Relaxed structures: K3NaMo2O8

One point defect at a time was put into K3NaMo2O8: O vacancy (2-fold site); F interstitial. The perfect cell has 42 atoms. Its lattice was held, and the atoms relaxed.

K3NaMo2O8 (P-3m1), relaxed in HSE06:
{"group": "P-3m1", "cell": {"a": 6.081, "c": 7.671}, "sites": [["K", "1a", 0, 0, 0], ["K", "2d", "1/3", "2/3", 0.3414], ["Mo", "2d", "1/3", "2/3", 0.7831], ["Na", "1b", 0, 0, 0.5], ["O", "2d", "1/3", "2/3", 0.0101], ["O", "6i", 0.1776, 0.3552, 0.6996]]}

K3NaMo2O8 (P-3m1), relaxed in PBEsol:
{"group": "P-3m1", "cell": {"a": 6.006, "c": 7.613}, "sites": [["K", "1a", 0, 0, 0], ["K", "2d", "1/3", "2/3", 0.3459], ["Mo", "2d", "1/3", "2/3", 0.7861], ["Na", "1b", 0, 0, 0.5], ["O", "2d", "1/3", "2/3", 0.0169], ["O", "6i", 0.1747, 0.3494, 0.7005]]}

K3NaMo2O8 (P-3m1), relaxed in r2SCAN+rVV10:
{"group": "P-3m1", "cell": {"a": 5.929, "c": 7.566}, "sites": [["K", "1a", 0, 0, 0], ["K", "2d", "1/3", "2/3", 0.3523], ["Mo", "2d", "1/3", "2/3", 0.7885], ["Na", "1b", 0, 0, 0.5], ["O", "2d", "1/3", "2/3", 0.0207], ["O", "6i", 0.1734, 0.3468, 0.701]]}

A neutral O vacancy (2-fold site) in K3NaMo2O8 (P-3m1), 42-atom cell, relaxed in HSE06:
{"group": "R3", "cell": {"a": 10.533, "c": 23.014}, "sites": [["K", "3a", 0, 0, 0.231], ["K", "3a", 0, 0, 0.5549], ["K", "3a", 0, 0, 0.8871], ["K", "9b", 0.0009, 0.3274, 0.4447], ["K", "9b", 0.02, 0.6852, 0.6683], ["Mo", "3a", 0, 0, 0.0752], ["Mo", "3a", 0, 0, 0.4086], ["Mo", "3a", 0, 0, 0.7409], ["Mo", "9b", 0.0009, 0.3364, 0.2604], ["Na", "9b", 0.0034, 0.6683, 0.8328], ["O", "3a", 0, 0, 0.6652], ["O", "3a", 0, 0, 0.9993], ["O", "9b", 0.0032, 0.3639, 0.335], ["O", "9b", 0.011, 0.8425, 0.4238], ["O", "9b", 0.017, 0.8535, 0.1027], ["O", "9b", 0.0247, 0.8583, 0.7688], ["O", "9b", 0.1559, 0.3477, 0.5569], ["O", "9b", 0.1634, 0.3439, 0.2366], ["O", "9b", 0.1677, 0.3527, 0.9066]]}

A neutral O vacancy (2-fold site) in K3NaMo2O8 (P-3m1), 42-atom cell, relaxed in PBEsol:
{"group": "R3", "cell": {"a": 10.403, "c": 22.838}, "sites": [["K", "3a", 0, 0, 0.2188], ["K", "3a", 0, 0, 0.5653], ["K", "3a", 0, 0, 0.8858], ["K", "9b", 0.0013, 0.3368, 0.4462], ["K", "9b", 0.0207, 0.6853, 0.0011], ["Mo", "3a", 0, 0, 0.0722], ["Mo", "3a", 0, 0, 0.4071], ["Mo", "3a", 0, 0, 0.7406], ["Mo", "9b", 0.0012, 0.3371, 0.595], ["Na", "9b", 0.0033, 0.6667, 0.1665], ["O", "3a", 0, 0, 0.3299], ["O", "3a", 0, 0, 0.9952], ["O", "9b", 0.0026, 0.3676, 0.6707], ["O", "9b", 0.0047, 0.4869, 0.5565], ["O", "9b", 0.006, 0.8447, 0.1009], ["O", "9b", 0.0077, 0.4993, 0.2388], ["O", "9b", 0.1587, 0.1584, 0.4353], ["O", "9b", 0.1613, 0.3343, 0.2395], ["O", "9b", 0.1686, 0.1613, 0.7576]]}

A neutral O vacancy (2-fold site) in K3NaMo2O8 (P-3m1), 42-atom cell, relaxed in r2SCAN:
{"group": "R3", "cell": {"a": 10.386, "c": 22.854}, "sites": [["K", "3a", 0, 0, 0.2286], ["K", "3a", 0, 0, 0.5515], ["K", "3a", 0, 0, 0.8845], ["K", "9b", 0.0014, 0.3364, 0.1141], ["K", "9b", 0.0191, 0.6841, 0.6675], ["Mo", "3a", 0, 0, 0.0736], ["Mo", "3a", 0, 0, 0.4076], ["Mo", "3a", 0, 0, 0.7387], ["Mo", "9b", 0.001, 0.3371, 0.2617], ["Na", "9b", 0.0002, 0.6694, 0.1662], ["O", "3a", 0, 0, 0.6618], ["O", "3a", 0, 0, 0.9965], ["O", "9b", 0.002, 0.3634, 0.3376], ["O", "9b", 0.004, 0.4886, 0.2247], ["O", "9b", 0.0047, 0.8441, 0.7675], ["O", "9b", 0.0061, 0.4976, 0.9044], ["O", "9b", 0.1593, 0.1574, 0.1021], ["O", "9b", 0.1605, 0.3338, 0.9049], ["O", "9b", 0.1682, 0.1619, 0.4257]]}

A neutral O vacancy (2-fold site) in K3NaMo2O8 (P-3m1), 42-atom cell, relaxed in r2SCAN+rVV10:
{"group": "R3", "cell": {"a": 10.269, "c": 22.699}, "sites": [["K", "3a", 0, 0, 0.2267], ["K", "3a", 0, 0, 0.5502], ["K", "3a", 0, 0, 0.8831], ["K", "9b", 0.0008, 0.3306, 0.449], ["K", "9b", 0.0189, 0.6839, 0.667], ["Mo", "3a", 0, 0, 0.0726], ["Mo", "3a", 0, 0, 0.4062], ["Mo", "3a", 0, 0, 0.7382], ["Mo", "9b", 0.0006, 0.3365, 0.2625], ["Na", "9b", 0.0001, 0.6691, 0.1662], ["O", "3a", 0, 0, 0.6607], ["O", "3a", 0, 0, 0.995], ["O", "9b", 0.0008, 0.3605, 0.3391], ["O", "9b", 0.0053, 0.8365, 0.4253], ["O", "9b", 0.0096, 0.8453, 0.1017], ["O", "9b", 0.0131, 0.8473, 0.7675], ["O", "9b", 0.1571, 0.3372, 0.5592], ["O", "9b", 0.1634, 0.3353, 0.2374], ["O", "9b", 0.1657, 0.3413, 0.9048]]}

A neutral F interstitial in K3NaMo2O8 (P-3m1), 42-atom cell, spin-polarized, relaxed in HSE06:
43
Lattice="6.0811 0 7.6712 -3.0405 5.2664 7.6712 -3.0405 -5.2664 7.6712" pbc="T T T"
Na 0.055 -0.002 3.797
F 0.048 2.133 4.842
O -1.603 -0.884 5.382
O 1.602 -0.839 5.413
O 0.096 2.566 7.424
O -0.23 -3.065 7.456
K 5.852 0.049 7.51
O 3.325 1.514 7.536
K 0.025 -0.117 7.632
Mo 0.072 -3.779 9.196
Mo -3.009 1.619 9.266
Mo 3.123 1.604 9.262
O 1.688 0.731 9.794
O -1.557 0.772 9.795
O 0.009 -2.17 9.891
O -2.918 3.277 9.857
O -1.206 -4.617 10.022
O 4.516 0.84 10.019
K 0.082 3.278 10.004
K 2.995 -1.873 10.164
K -2.991 -1.788 10.308
Na 0.046 -0.035 11.417
K -3.064 1.926 12.574
K -0.314 -3.446 12.724
K 3.457 1.801 12.726
O -0.152 1.931 12.726
O 3.158 -3.395 12.941
O 1.639 -0.994 12.873
O 1.412 4.311 12.884
O -1.554 -0.962 13.083
O -4.487 -1.006 13.164
Mo -0.009 3.495 13.522
Mo 3.046 -1.765 13.598
Mo -2.991 -1.337 14.018
K 0.32 0.055 15.243
O 2.849 1.538 15.213
O 2.898 -1.775 15.335
O -2.974 -0.01 15.3
O 0.103 3.298 15.252
O -1.421 0.895 17.397
O -0.028 -2.003 17.523
O 1.711 0.847 17.748
Na 0.015 -0.066 19.128

A neutral F interstitial in K3NaMo2O8 (P-3m1), 42-atom cell, spin-polarized, relaxed in PBEsol:
43
Lattice="6.0063 0 7.6125 -3.0031 5.2016 7.6125 -3.0031 -5.2016 7.6125" pbc="T T T"
Na 0.07 -0.013 3.749
F 0.079 2.059 4.879
O -1.519 -0.896 5.329
O 1.625 -0.788 5.33
O -0.038 -3.139 7.351
O 3.312 1.426 7.434
O 0.018 2.443 7.4
K 0.032 -0.208 7.604
O -3.027 -1.829 7.675
Mo 0.031 -3.589 9.119
Mo -2.99 1.626 9.16
Mo 3.069 1.621 9.164
O 1.615 0.778 9.732
O -2.838 3.318 9.685
O -1.386 -4.37 9.816
O -1.574 0.74 9.757
O 0.052 -1.998 9.894
K 0.06 3.339 9.907
O 4.445 0.89 10.009
K 2.967 -1.837 10.147
K -2.959 -1.781 10.257
Na 0.048 -0.035 11.333
K -3.009 1.858 12.452
K -0.162 -3.427 12.586
K 3.298 1.741 12.583
O -0.152 1.852 12.688
O 3.088 -3.382 12.831
O 1.489 4.195 12.844
O -4.411 -1.007 12.906
O 1.622 -0.929 12.863
O -1.477 -0.994 12.98
Mo 3.042 -1.754 13.533
Mo 0.013 3.439 13.463
Mo -2.963 -1.432 13.828
O 2.793 1.454 15.039
K 2.869 -5.1 15.143
K 0.217 0.132 15.136
O -3.007 -0.194 15.21
O 0.064 3.259 15.214
O -0.046 -1.879 17.275
O -1.502 0.848 17.338
O 1.607 0.944 17.607
Na -0.006 -0.064 18.953

A neutral F interstitial in K3NaMo2O8 (P-3m1), 42-atom cell, spin-polarized, relaxed in r2SCAN:
43
Lattice="5.9963 0 7.6181 -2.9981 5.1929 7.6181 -2.9981 -5.1929 7.6181" pbc="T T T"
Na 0.059 -0.009 3.743
F 0.065 2.019 4.893
O -1.528 -0.908 5.302
O 1.615 -0.837 5.289
O 0.002 -3.127 7.35
O 3.265 1.464 7.43
O 0.024 2.449 7.432
K 0.036 -0.201 7.59
O -3.007 -1.811 7.678
Mo 0.033 -3.563 9.129
Mo -2.984 1.63 9.165
Mo 3.057 1.633 9.165
O -2.86 3.321 9.7
O -1.391 -4.337 9.814
O -1.567 0.766 9.784
O 1.615 0.793 9.763
O 0.043 -1.97 9.891
O 4.443 0.887 9.978
K 0.054 3.361 9.955
K 2.993 -1.808 10.177
K -2.957 -1.783 10.28
Na 0.047 -0.042 11.343
K -2.988 1.829 12.446
K -0.131 -3.437 12.553
K 3.236 1.727 12.557
O -0.104 1.812 12.752
O 1.477 4.192 12.833
O 3.081 -3.398 12.857
O -4.416 -1.025 12.936
O 1.612 -0.952 12.867
O -1.489 -1.011 12.974
Mo 3.036 -1.763 13.541
Mo 0.018 3.425 13.476
Mo -2.961 -1.451 13.839
O 2.809 1.467 15.048
K 2.86 -5.118 15.159
O -2.984 -0.186 15.222
K 0.205 0.102 15.153
O 0.067 3.315 15.231
O -0.033 -1.866 17.31
O -1.511 0.867 17.386
O 1.605 0.93 17.603
Na 0.003 -0.063 18.969

A neutral F interstitial in K3NaMo2O8 (P-3m1), 42-atom cell, spin-polarized, relaxed in r2SCAN+rVV10:
43
Lattice="5.9289 0 7.5664 -2.9645 5.1346 7.5664 -2.9645 -5.1346 7.5664" pbc="T T T"
Na 0.052 -0.018 3.719
F 0.055 1.964 4.896
O -1.512 -0.891 5.257
O 1.575 -0.841 5.259
O 0.005 -3.044 7.272
O 3.22 1.44 7.345
O 0.044 2.432 7.432
K 0.026 -0.186 7.528
O -2.971 -1.788 7.656
Mo 0.033 -3.514 9.051
Mo -2.944 1.617 9.086
Mo 3.021 1.621 9.08
O -2.832 3.306 9.626
O -1.53 0.763 9.723
O 1.596 0.777 9.708
O -1.383 -4.289 9.751
O 0.034 -1.923 9.811
O 4.414 0.89 9.89
K 0.055 3.343 9.924
K 2.966 -1.779 10.138
K -2.923 -1.763 10.239
Na 0.043 -0.049 11.265
K -2.947 1.788 12.338
K -0.115 -3.412 12.43
K 3.161 1.694 12.43
O -0.096 1.761 12.697
O 1.46 4.149 12.726
O 3.06 -3.39 12.787
O 1.571 -0.964 12.785
O -4.396 -1.034 12.863
O -1.475 -1.004 12.868
Mo 0.018 3.382 13.403
Mo 3.001 -1.755 13.465
Mo -2.932 -1.44 13.759
O 2.796 1.449 14.915
K 2.826 -5.085 15.058
O -2.943 -0.14 15.112
K 0.198 0.088 15.05
O 0.095 3.296 15.16
O -0.041 -1.819 17.171
O -1.477 0.875 17.272
O 1.582 0.91 17.469
Na 0.01 -0.068 18.836
